Relaxed surfaces of Hf6NiSn2 (P-62m)

Miller indices refer to the conventional cell with roughly a = 7.8 Å, c = 3.5 Å. A slab's termination, or an adsorbate's site, needn't be the most stable one. Unless it was free, the lattice is the bulk crystal's, which may come from another functional.

A (11-20) slab (18 Hf, 3 Ni and 6 Sn atoms), relaxed in r2SCAN with the first 9 atoms held:
27
Lattice="3.4759 0 0 0 13.6007 0 0 0 25.71" pbc="T T F"
Hf 1.738 6.8 11.426
Hf 0 4.121 11.784
Hf 0 9.48 11.784
Hf 0 0 12.499
Sn 1.738 2.267 13.331
Ni 0 6.8 13.331
Sn 1.738 11.334 13.331
Hf 1.738 5.15 14.284
Hf 1.738 8.45 14.284
Hf 1.738 0 7.479
Hf 0 2.455 7.996
Hf 0 11.145 7.996
Hf 0 6.8 8.941
Sn 1.738 4.495 9.315
Sn 1.738 9.106 9.315
Ni 0 0 9.424
Hf 1.738 1.633 10.406
Hf 1.738 11.968 10.406
Hf 1.738 0 15.326
Hf 0 2.669 15.702
Hf 0 10.931 15.702
Hf 0 6.8 16.379
Ni 0 0 17.32
Sn 1.738 4.546 17.377
Sn 1.738 9.054 17.377
Hf 1.738 1.641 18.018
Hf 1.738 11.959 18.018

A (10-10) slab (12 Hf, 2 Ni and 4 Sn atoms), relaxed in r2SCAN:
18
Lattice="3.4759 0 0 0 7.8523 0 0 0 27.1594" pbc="T T F"
Hf 0 5.5 7.65
Sn 1.738 0.075 7.8
Hf 1.738 3.059 8.523
Hf 0 0.804 10.173
Ni 0 3.877 10.176
Hf 1.738 5.822 10.189
Hf 1.738 2.941 11.834
Sn 1.738 7.819 12.443
Hf 0 5.438 12.87
Hf 0 1.512 14.29
Sn 1.738 3.893 14.716
Hf 1.738 6.867 15.326
Hf 1.738 1.896 16.971
Hf 0 4.73 16.987
Ni 0 7.803 16.983
Hf 1.738 6.985 18.636
Sn 1.738 4.002 19.359
Hf 0 1.573 19.509

A (21-30) slab (24 Hf, 4 Ni and 8 Sn atoms), relaxed in r2SCAN with the first 12 atoms held:
36
Lattice="3.4759 0 0 0 20.7754 0 0 0 25.9836" pbc="T T F"
Hf 0 19.336 11.083
Sn 1.738 5.936 11.239
Ni 0 1.484 12.096
Hf 0 11.243 12.641
Hf 0 15.424 12.564
Hf 1.738 3.284 12.719
Hf 1.738 8.544 12.795
Sn 1.738 17.807 12.953
Hf 1.738 0.044 13.343
Hf 0 5.98 13.653
Sn 1.738 13.356 13.809
Ni 0 8.904 14.666
Hf 1.738 14.578 7.686
Hf 0 17.128 7.66
Hf 0 12.198 8.606
Sn 1.738 19.399 8.584
Ni 0 14.899 9.562
Hf 1.738 1.185 10.247
Hf 0 3.758 10.219
Hf 1.738 16.676 10.192
Hf 0 8.082 10.347
Sn 1.738 10.417 10.276
Hf 1.738 13.433 10.812
Hf 0 2.056 15.101
Hf 0 18.655 15.202
Hf 1.738 10.718 15.297
Hf 1.738 15.959 15.338
Sn 1.738 4.469 15.618
Hf 1.738 7.549 15.957
Hf 0 13.4 16.224
Sn 1.738 0.035 16.498
Ni 0 16.341 17.293
Hf 0 9.554 17.566
Hf 1.738 18.086 17.669
Sn 1.738 11.905 18.26
Hf 1.738 14.87 18.298

A (11-21) slab (24 Hf, 4 Ni and 8 Sn atoms), relaxed in r2SCAN with the first 18 atoms held:
36
Lattice="8.5873 0 0 -2.1833 8.3051 0 0 0 24.1472" pbc="T T F"
Sn 7.107 5.505 10.103
Sn 3.517 8.274 10.103
Hf 5.643 2.93 10.378
Hf 1.399 6.203 10.378
Hf 2.981 1.165 10.734
Hf 0.368 3.18 10.734
Hf 6.396 8.295 10.852
Ni 2.814 3.649 11.404
Hf 4.388 5.691 11.442
Sn 7.107 1.793 12.705
Sn -0.073 7.33 12.705
Hf 7.05 4.755 12.981
Hf 2.806 8.027 12.981
Hf 4.388 2.989 13.336
Hf 1.775 5.004 13.336
Hf 1.399 1.815 13.455
Ni 4.221 5.474 14.006
Hf 5.795 7.516 14.045
Sn 5.693 3.559 7.305
Sn 1.995 6.41 7.305
Hf 4.191 1.075 7.928
Hf -0.026 4.327 7.928
Hf 7.556 1.354 8.245
Hf -0.612 7.652 8.245
Hf 4.924 6.386 8.311
Ni 1.424 1.847 8.722
Hf 3.04 3.942 8.834
Hf 6.289 1.468 15.402
Hf -0.18 6.456 15.402
Sn 3.501 0.789 15.747
Sn -0.127 3.586 15.747
Hf 2.783 3.609 15.825
Hf 5.738 4.698 15.784
Hf 3.085 6.744 15.784
Hf 0.654 0.848 16.368
Ni 5.564 7.216 16.432
